Relaxed structures from a DFT study of randomly placed interstitial O atoms in NiAl (Pm-3m); 6.1 per 100 lattice sites

They can include metastable forms, forms that only their symmetry keeps from distorting, and reference structures, such as a clean host or a free molecule. Many lattices were held, and may come from another functional. Learned potentials proposed many of the starting structures, and made any amorphous part.

A periodic cell (106 Al, 106 Ni and 13 O atoms), relaxed in PBEsol with the lattice free:
225
Lattice="-0.0379 -11.6293 5.8319 2.9136 -5.7964 -11.6456 14.6602 2.9504 2.9081" pbc="T T T"
Al 4.356 -7.214 -10.161
Ni 5.827 -5.697 -8.869
Ni 5.899 -8.724 -8.785
Ni 8.86 -5.716 -8.818
Ni 11.744 -5.75 -8.767
Ni 2.883 -5.777 -8.706
Ni 17.518 -2.861 -8.714
Ni 2.823 -8.593 -8.62
Al 4.277 -10.277 -7.444
Al 7.332 -10.209 -7.358
Al 7.595 -7.158 -7.383
Al 10.345 -7.179 -7.37
Al 7.389 -4.32 -7.353
Al 4.255 -13.011 -7.254
Al 4.152 -7.189 -7.258
Al 13.132 -7.209 -7.294
Al 4.353 -4.335 -7.312
Al 10.293 -4.318 -7.329
Al 13.174 -4.3 -7.277
Al 16.068 -4.294 -7.256
O 5.888 -7.23 -6.867
Ni 9.107 -8.669 -6.051
Ni 2.831 -11.64 -5.927
Ni 5.784 -11.583 -5.936
Ni 5.523 -8.994 -5.882
Ni 3.159 -8.939 -5.877
Ni 11.683 -8.72 -5.886
Ni 8.856 -5.708 -5.865
Ni 11.706 -5.717 -5.871
Ni 5.91 -2.932 -5.948
Ni 8.848 -2.875 -5.883
Ni 8.794 -11.58 -5.843
Ni 11.727 -11.617 -5.816
Ni 14.532 -8.721 -5.848
Ni 14.636 -5.743 -5.818
Ni 2.938 -5.633 -5.789
Ni 5.925 -5.542 -5.764
Ni 2.835 -2.914 -5.821
Ni 11.728 -2.844 -5.842
Ni 14.601 -2.834 -5.804
Ni 2.711 -14.465 -5.704
Ni 5.89 -14.551 -5.517
O 7.314 -8.611 -5.293
Al 13.073 -7.263 -4.495
Al 16.054 -7.298 -4.453
Al 4.253 -15.957 -4.358
Al 7.197 -13.01 -4.372
Al 10.263 -12.99 -4.357
Al 7.196 -10.195 -4.409
Al 15.989 -10.154 -4.351
Al 10.248 -10.14 -4.4
Al 13.142 -10.129 -4.404
Al 4.339 -7.263 -4.375
Al 10.272 -7.215 -4.441
Al 1.342 -4.297 -4.395
Al 7.407 -4.321 -4.371
Al 10.283 -4.289 -4.404
Al 13.138 -4.293 -4.392
Al 4.451 -4.236 -4.405
Al 16.007 -4.245 -4.369
Al 7.277 -1.67 -4.396
Al 10.289 -1.431 -4.401
Al 13.15 -1.406 -4.399
Al 16.077 -1.405 -4.374
Al 7.311 -16.015 -4.337
Al 4.309 -13.05 -4.348
Al 13.228 -13.003 -4.293
Al 4.332 -10.241 -4.282
Al 7.405 -7.089 -4.322
Ni 8.611 -11.562 -3.226
Ni 2.914 -5.665 -3.245
Ni 8.858 -14.507 -2.984
Ni 11.705 -14.482 -2.961
Ni 11.854 -11.556 -2.973
Ni 11.687 -8.695 -3.004
Ni 14.529 -8.641 -3.026
Ni 14.241 -5.956 -2.997
Ni 5.933 -5.758 -3.039
Ni 8.927 -5.755 -2.957
Ni 11.688 -5.793 -2.967
Ni 14.535 -2.732 -2.96
Ni 5.764 -14.586 -2.949
Ni 2.771 -14.544 -2.894
Ni 14.589 -11.522 -2.853
Ni 8.924 -8.614 -2.852
Ni 8.823 -2.858 -2.926
Ni 11.701 -2.857 -2.939
Ni 3.017 -2.836 -2.918
Ni 5.878 -2.849 -2.858
Ni 14.582 -14.493 -2.831
Ni 5.824 -11.568 -2.823
Ni 2.845 -8.725 -2.83
Ni 5.754 -8.642 -2.841
O 16.055 -5.232 -2.801
Ni 3.24 -11.575 -2.632
Al 7.341 -13.18 -1.607
Al 7.362 -10.027 -1.605
Al 7.438 -7.117 -1.58
Al 16.031 -7.078 -1.577
Al 1.52 -4.163 -1.553
Al 4.301 -13.232 -1.452
Al 10.33 -13.171 -1.488
O 9.481 -11.586 -1.467
Al 1.376 -10.186 -1.484
Al 13.135 -10.116 -1.479
Al 16.015 -10.126 -1.453
Al 10.355 -10.008 -1.481
Al 1.332 -7.428 -1.486
Al 13.069 -7.261 -1.454
Al 10.283 -7.204 -1.465
O 3.782 -5.729 -1.51
Al 7.38 -4.311 -1.493
Al 10.267 -4.307 -1.498
Al 13.111 -4.331 -1.521
Al 1.484 -1.405 -1.466
Al 13.088 -1.403 -1.508
Al 13.154 -13.017 -1.447
Al 16.027 -13.047 -1.421
Al 4.329 -7.401 -1.438
Al 4.505 -4.123 -1.393
Al 7.377 -1.463 -1.42
Al 4.393 -1.419 -1.366
Al 10.286 -1.437 -1.436
Al 4.474 -10.109 -1.289
Al 16.042 -4.17 -1.336
O 1.359 -5.777 -0.812
O 16.117 -8.568 -0.498
Ni 5.86 -12.058 -0.233
Ni 6.069 -8.276 -0.174
Ni 14.426 -2.857 -0.147
Ni 2.786 -11.6 -0.021
Ni 11.823 -11.575 0.048
Ni 14.616 -11.566 0.006
Ni 2.801 -8.753 0
Ni 8.799 -8.688 -0.045
Ni 11.696 -8.706 0.042
Ni 11.654 -5.761 -0.027
Ni 6.076 -5.739 0.031
Ni 8.847 -5.735 -0.04
Ni 14.572 -5.74 -0.025
Ni 8.836 -2.887 -0.004
Ni 11.663 -2.895 -0.047
Ni 2.931 -2.826 0.023
Ni 2.908 0.008 0.023
Ni 5.961 -0.017 0.013
Ni 8.839 0.016 -0.009
Ni 11.704 0.053 0.009
Ni 8.532 -11.583 0.138
Ni 14.267 -8.68 0.102
Ni 5.937 -2.909 0.084
Ni 14.453 -0.288 0.158
O 5.643 -10.199 0.333
Ni 2.97 -5.804 0.336
Al 1.514 -13.059 1.407
Al 4.37 -13.096 1.427
Al 10.267 -10.134 1.431
Al 7.184 -9.814 1.407
Al 4.536 -7.215 1.414
Al 10.239 -7.229 1.408
Al 13.068 -4.373 1.394
Al 10.249 -4.326 1.437
Al 10.259 -1.426 1.449
Al 4.261 -10.279 1.541
Al 1.388 -10.165 1.473
Al 13.125 -10.15 1.507
Al 16.031 -10.144 1.492
Al 1.373 -7.357 1.501
Al 7.406 -7.154 1.478
Al 13.083 -7.17 1.465
Al 1.613 -4.275 1.544
Al 4.472 -4.347 1.481
Al 7.401 -4.323 1.479
Al 13.038 -1.494 1.494
Al 4.425 -1.427 1.452
Al 7.387 -1.442 1.457
Al 10.322 1.444 1.498
Al 13.109 1.534 1.475
O 7.478 -11.544 1.758
Ni 3.115 -8.622 2.587
Ni 14.55 -11.627 2.8
Ni 8.841 -8.681 2.774
Ni 14.596 -8.595 2.794
Ni 14.647 0.305 2.752
Ni 2.911 -11.727 2.945
Ni 11.673 -11.591 2.894
Ni 11.687 -8.666 2.899
Ni 2.888 -5.869 2.871
Ni 8.842 -5.818 2.911
Ni 11.617 -5.807 2.884
Ni 14.564 -5.787 2.915
Ni 5.862 -2.918 2.888
Ni 8.865 -2.89 2.886
Ni 11.664 -2.888 2.937
Ni 9.029 -11.581 3.028
Ni 5.76 -8.676 2.98
Ni 5.937 -5.822 2.955
Ni 14.285 -3.187 2.995
Ni 11.688 0.015 2.958
Ni 5.659 -11.679 3.101
O 14.638 -1.392 3.744
Al 7.337 -10.274 4.266
Al 13.043 -10.124 4.32
O 2.245 -8.761 4.297
Al 10.243 -7.257 4.347
Al 7.369 -7.187 4.339
Al 13.075 -7.223 4.319
Al 7.397 -4.383 4.3
Al 1.337 -10.291 4.445
Al 4.326 -10.183 4.402
Al 10.257 -10.105 4.394
Al 4.368 -7.199 4.364
Al 10.217 -4.363 4.354
Al 12.995 -4.433 4.408
Al 12.99 -1.449 4.441
O 14.618 -10.153 5.233
O 7.33 -8.764 5.281
Ni 11.69 -8.677 5.845
Ni 11.623 -5.823 5.829
Ni 14.409 -5.815 5.804
Ni 14.531 -3.114 5.838
Ni 5.514 -8.681 5.895
Ni 14.504 -8.334 5.893
Ni 9.119 -8.656 6.002
Al 7.36 -10.139 7.235
Al 13.084 -7.186 7.378

A periodic cell (106 Al, 106 Ni and 13 O atoms), relaxed in PBEsol with the lattice free:
225
Lattice="0.0345 -5.8583 11.6569 -8.7255 8.7966 5.8069 -11.6276 -8.7669 -2.9386" pbc="T T T"
Al -13.114 -7.286 -1.506
Al -10.172 -7.272 -1.48
Ni -14.599 -5.859 -0.129
Ni -11.658 -5.913 -0.044
Ni -8.701 -5.815 0.009
Ni -8.775 -2.951 0.002
Ni -5.777 -2.883 0.01
Ni -11.631 -8.747 0.085
Al -10.065 -7.321 1.239
Al -13.197 -7.293 1.357
Al -15.86 -4.479 1.408
Al -13.119 -4.392 1.38
Al -10.26 -4.448 1.386
Al -7.221 -4.338 1.389
Al -4.328 -4.34 1.415
Al -7.312 -1.456 1.413
Al -4.359 -1.422 1.401
Al -1.465 -1.414 1.367
Al -13.056 -1.487 1.474
Al -10.169 -1.488 1.457
Al -15.751 -1.45 1.459
Ni -8.787 -3.1 2.625
Ni -5.826 -5.676 2.83
Ni -5.879 0.01 2.783
Ni -11.638 0.097 2.816
Ni -2.993 0.062 2.835
Ni -8.721 0.181 2.808
Ni -5.855 2.827 2.777
Ni -8.567 -8.949 2.901
Ni -11.74 -8.813 2.88
O -10.675 -7.252 2.896
Ni -14.576 -5.918 2.886
Ni -11.924 -5.73 2.889
Ni -8.5 -5.709 2.918
Ni -11.692 -2.986 2.898
Ni -14.521 -2.948 2.896
Ni -5.78 -2.857 2.856
Ni -2.934 -2.881 2.866
Ni -14.512 0.121 2.902
Ni -8.699 2.956 2.898
Ni -17.037 0.264 2.966
Ni -17.37 -2.954 3.246
O -18.882 -0.082 3.403
Al -1.556 -1.365 4.086
Al -10.228 -4.57 4.184
Al -4.339 -4.417 4.192
Al -13.182 -7.403 4.342
Al -7.24 -7.318 4.274
O -8.771 -2.21 4.347
Al -4.419 -1.379 4.278
Al -13.082 -1.332 4.254
Al -10.316 -1.303 4.259
Al -7.205 -1.33 4.299
Al -10.149 1.515 4.336
Al -7.273 1.492 4.327
Al -4.447 1.483 4.277
Al -10.205 4.402 4.347
Al -10.083 -10.283 4.371
Al -15.899 -4.454 4.353
Al -13.127 -4.429 4.384
Al -7.167 -4.383 4.392
Al -15.924 -1.373 4.362
Al -13.042 1.496 4.375
Al -7.368 4.329 4.36
Al -13.067 4.412 4.397
O -5.786 5.188 4.368
Al -18.908 -1.554 4.47
Al -15.919 1.547 4.49
Al -13.128 -10.178 4.621
Al -10.035 -7.369 4.552
Ni -14.454 -2.763 5.525
Ni -11.837 -2.715 5.705
Ni -3.122 0.107 5.748
Ni -11.597 -11.617 5.801
Ni -8.644 -8.876 5.814
Ni -14.617 -8.808 5.845
Ni -11.55 -8.835 5.795
Ni -14.546 -6.057 5.776
Ni -11.75 -6.104 5.767
Ni -8.553 -5.967 5.811
O -10.171 -3.735 5.77
O -4.342 -3.671 5.819
Ni -17.323 -2.954 5.767
Ni -2.794 -2.645 5.821
O -1.114 -1.697 5.815
Ni -5.849 0.028 5.805
Ni -11.574 0.053 5.807
Ni -11.587 2.946 5.791
Ni -8.718 2.963 5.809
Ni -8.753 5.801 5.815
Ni -11.628 5.88 5.798
Ni -5.87 -6.041 5.863
Ni -6.036 -2.713 5.875
Ni -17.331 0.013 5.904
Ni -14.494 0.022 5.871
Ni -8.712 0.185 5.852
Ni -5.796 2.791 5.853
Ni -14.525 2.984 5.862
Ni -8.43 -2.97 6.124
Al -13.052 1.593 7.145
Al -13.091 -7.463 7.232
Al -16.094 -4.524 7.249
Al -12.91 -4.463 7.185
Al -15.946 -1.525 7.223
Al -18.844 -1.448 7.216
Al -10.089 -1.41 7.22
Al -10.192 4.45 7.226
Al -13.06 -10.262 7.31
Al -10.131 -10.255 7.289
Al -15.989 -7.361 7.267
Al -10.114 -7.387 7.262
Al -7.238 -7.4 7.335
Al -4.339 -7.348 7.32
O -14.522 -3.675 7.267
Al -13.037 -1.386 7.252
Al -4.427 -1.386 7.321
Al -4.398 1.416 7.287
Al -15.955 1.498 7.303
Al -10.167 1.525 7.251
Al -7.277 1.496 7.286
Al -7.284 4.36 7.272
Al -10.136 -4.536 7.374
Al -7.188 -4.498 7.355
Al -4.388 -4.492 7.422
Al -1.487 -4.342 7.355
Al -7.26 -1.326 7.359
Ni -11.672 -6.032 8.529
Ni -11.553 -2.824 8.515
Ni -17.467 -2.911 8.611
Ni -5.745 2.926 8.57
Ni -8.792 2.982 8.587
Ni -11.581 -11.698 8.718
Ni -14.497 -8.863 8.7
Ni -11.578 -8.845 8.697
Ni -14.476 -6.104 8.722
Ni -8.7 -5.961 8.736
Ni -2.903 -5.86 8.726
Ni -20.126 -3.077 8.722
Ni -8.699 -2.939 8.69
Ni -2.991 -2.886 8.748
Ni -14.733 -0.171 8.716
Ni -11.271 -0.076 8.743
Ni -8.725 0.067 8.745
O -13.019 0.755 8.731
Ni -11.531 3.097 8.695
Ni -8.827 5.897 8.694
Ni -8.667 -11.743 8.765
Ni -8.698 -8.806 8.796
Ni -5.813 -5.933 8.789
Ni -5.804 -2.911 8.752
Ni -5.838 0.046 8.82
Ni -5.76 -8.724 8.943
Ni -17.069 -5.926 8.901
Ni -14.374 -2.737 8.967
Al -13.116 -4.523 9.992
Al -7.28 4.487 10.041
Al -9.984 -4.417 10.086
Al -1.513 -4.291 10.116
Al -7.285 1.372 10.139
Al -13.052 -10.268 10.171
Al -10.154 -10.265 10.192
Al -7.231 -10.222 10.24
Al -15.855 -7.392 10.224
Al -13.021 -7.399 10.165
Al -10.169 -7.357 10.175
Al -7.28 -7.338 10.247
Al -4.317 -7.282 10.233
Al -18.835 -4.352 10.184
Al -15.932 -4.368 10.152
Al -7.234 -4.412 10.171
Al -4.377 -4.386 10.197
Al -15.986 -1.533 10.206
Al -10.087 -1.485 10.194
Al -7.271 -1.47 10.188
Al -4.403 -1.465 10.217
Al -12.935 -1.423 10.21
Al -10.122 1.515 10.194
Al -10.163 4.406 10.177
Al -12.993 1.605 10.31
O -11.573 -4.353 10.878
O -7.178 2.942 10.987
Ni -0.29 -5.722 11.427
Ni -17.439 -5.726 11.49
Ni -14.414 -3.222 11.472
Ni -14.525 0.235 11.481
Ni -11.623 -8.783 11.633
Ni -5.808 -5.863 11.618
Ni -14.426 -5.846 11.647
Ni -8.723 -5.849 11.634
Ni -2.874 -5.798 11.617
Ni -8.696 -2.939 11.593
Ni -5.842 -2.926 11.608
Ni -2.923 -2.902 11.614
Ni -8.699 0.023 11.641
Ni -14.465 -8.791 11.664
Ni -17.39 -2.907 11.679
Ni -11.57 -0.012 11.664
Ni -5.848 0.005 11.676
Ni -11.498 2.808 11.711
Ni -11.588 -6.112 11.758
Ni -11.533 -2.649 11.829
Ni -8.959 2.994 11.826
O -14.496 -1.489 12.337
Al -7.262 -4.383 13.021
Al -4.365 -4.389 13.026
Al -18.913 -4.268 13.019
Al -7.293 -1.505 13.04
O -17.434 -6.89 13.092
Al -15.85 -4.29 13.051
Al -13.042 -4.34 13.124
Al -10.127 -4.342 13.086
Al -4.333 -1.505 13.057
Al -10.09 -1.411 13.15
Al -7.317 1.485 13.115
Al -16.061 -1.452 13.217
Al -12.951 -1.402 13.249
Al -10.153 1.424 13.167
Ni -5.838 -0.05 14.203
Ni -11.585 -2.929 14.555
Ni -8.698 -0.054 14.594
Ni -11.616 0.054 14.609
Ni -8.704 2.994 14.556
Ni -14.49 -2.919 14.768
Al -10.217 1.467 15.983
Al -7.526 1.474 16.047
